Relaxed structures: In0.25Al0.1875Ga0.5625As/In0.1875Al0.3125Ga0.5As0.75Sb0.25 on GaAs(001)

Each layer is strained to the substrate's lattice, and an alloy is one quasirandom cell.

Bulk In0.1875Al0.3125Ga0.5As0.75Sb0.25, strained in its (001) plane (5 Al, 12 As, 8 Ga, 3 In and 4 Sb atoms), relaxed in r2SCAN+rVV10:
32
Lattice="7.9917 0 0 0 7.9917 0 0 0 12.0789" pbc="T T T"
Ga 3.988 0.007 0.716
In 3.976 3.987 0.734
Al 0.001 7.986 0.925
In 0.015 3.994 0.966
As 2.065 0.014 2.268
As 5.921 0.019 2.26
As 2.076 3.973 2.476
As 5.916 3.97 2.471
Ga 2.119 6.029 3.736
Al 5.855 6.04 3.731
Al 5.956 1.942 3.829
Al 2.039 1.956 3.814
As 0.016 1.915 5.193
Sb 0.007 6.066 5.2
As 3.984 1.998 5.292
As 3.984 5.993 5.289
Ga 3.932 -0.001 6.675
Ga 0.112 0.083 6.781
Ga 3.981 3.995 6.752
In 7.987 3.907 6.878
As 2.064 0.02 8.227
Sb 5.976 0.024 8.231
As 5.841 3.994 8.348
As 2.133 3.986 8.351
Ga 2.113 1.96 9.727
Ga 2.094 6.038 9.705
Al 5.865 2.068 9.815
Ga 5.892 5.958 9.787
Sb 0.021 1.932 11.268
As 3.972 1.908 11.284
Sb 0.017 6.051 11.266
As 3.973 6.08 11.268

A superlattice of the two layers (14 Al, 43 As, 22 Ga, 12 In and 5 Sb atoms), relaxed in r2SCAN:
96
Lattice="7.9917 0 0 0 7.9917 0 0 0 35.7219" pbc="T T T"
Ga 7.977 3.94 0.673
Ga 4.023 4.003 0.669
In 4.035 7.97 0.748
In 7.957 0.077 0.803
As 1.992 4.057 2.065
As 6.014 3.974 2.163
As 2.014 7.899 2.329
As 5.979 0.014 2.45
In 1.997 2.059 3.722
Al 6.007 2.064 3.732
Ga 1.969 5.908 3.683
Al 6.02 5.921 3.69
As 3.994 5.868 5.062
As 4.096 2.107 5.198
As 0 5.96 5.167
As 7.906 2 5.261
Ga 4.006 4.024 6.638
Ga 7.983 4.003 6.635
In 4.009 7.949 6.626
Ga 7.983 7.959 6.647
As 1.998 3.999 8.029
As 5.995 4.005 8.045
As 1.914 7.985 8.163
As 6.084 7.976 8.184
Al 6.01 2.049 9.512
Ga 1.983 2.052 9.513
Ga 1.981 5.938 9.514
Ga 6.009 5.935 9.51
As 3.999 2.103 10.911
As 7.989 2.127 10.943
As 4.006 5.897 10.894
As 7.979 5.873 10.922
Ga 4.008 4.014 12.448
In 4.018 7.985 12.414
In 7.972 7.982 12.401
Ga 7.978 4.019 12.484
As 2.002 4.091 13.873
As 5.987 4 13.95
As 1.993 7.9 13.979
As 6.002 0.005 14.06
In 1.974 2.017 15.435
Al 6.004 2.005 15.416
Ga 2.001 5.987 15.433
Al 5.994 5.993 15.418
As 4.005 6.055 16.846
As 4.095 1.93 16.893
As 7.984 6.065 16.851
As 7.877 1.925 16.956
Ga 4.006 0 18.352
In 4.03 3.993 18.418
Al 7.973 7.964 18.405
In 7.96 4.026 18.455
As 2.023 0.017 19.811
As 5.961 7.985 19.849
As 2.017 3.97 20.009
As 5.977 3.982 20.106
Ga 2.092 6.026 21.277
Al 5.873 6.049 21.341
Al 5.979 1.926 21.405
Al 2.011 1.958 21.361
As 0.02 1.917 22.782
As 3.974 1.999 22.826
As 3.961 5.991 22.838
Sb 0.02 6.072 22.798
Ga 3.924 0.003 24.218
Ga 3.973 3.993 24.303
Ga 0.118 0.091 24.363
In 7.984 3.909 24.461
As 2.072 0.024 25.787
Sb 5.964 0.027 25.785
As 2.137 3.986 25.92
As 5.827 3.996 25.916
Ga 2.115 1.955 27.284
Ga 2.097 6.048 27.26
Al 5.857 2.067 27.376
Ga 5.884 5.966 27.351
Sb 0.022 1.925 28.816
As 3.964 1.893 28.844
Sb 0.02 6.061 28.82
As 3.966 6.099 28.834
In 3.952 3.986 30.337
Ga 3.984 0.014 30.386
Al 0.006 0 30.565
In 0.043 3.992 30.58
As 2.052 0.021 31.944
As 5.936 0.034 31.91
As 5.914 3.959 32.024
As 2.084 3.976 32.115
Al 5.865 6.003 33.296
Al 5.963 1.991 33.447
Ga 2.12 6.022 33.401
Al 2.032 1.976 33.482
As 7.985 2.049 34.849
Sb 7.958 5.968 34.813
As 4.009 2.048 34.916
As 4.042 5.934 34.881
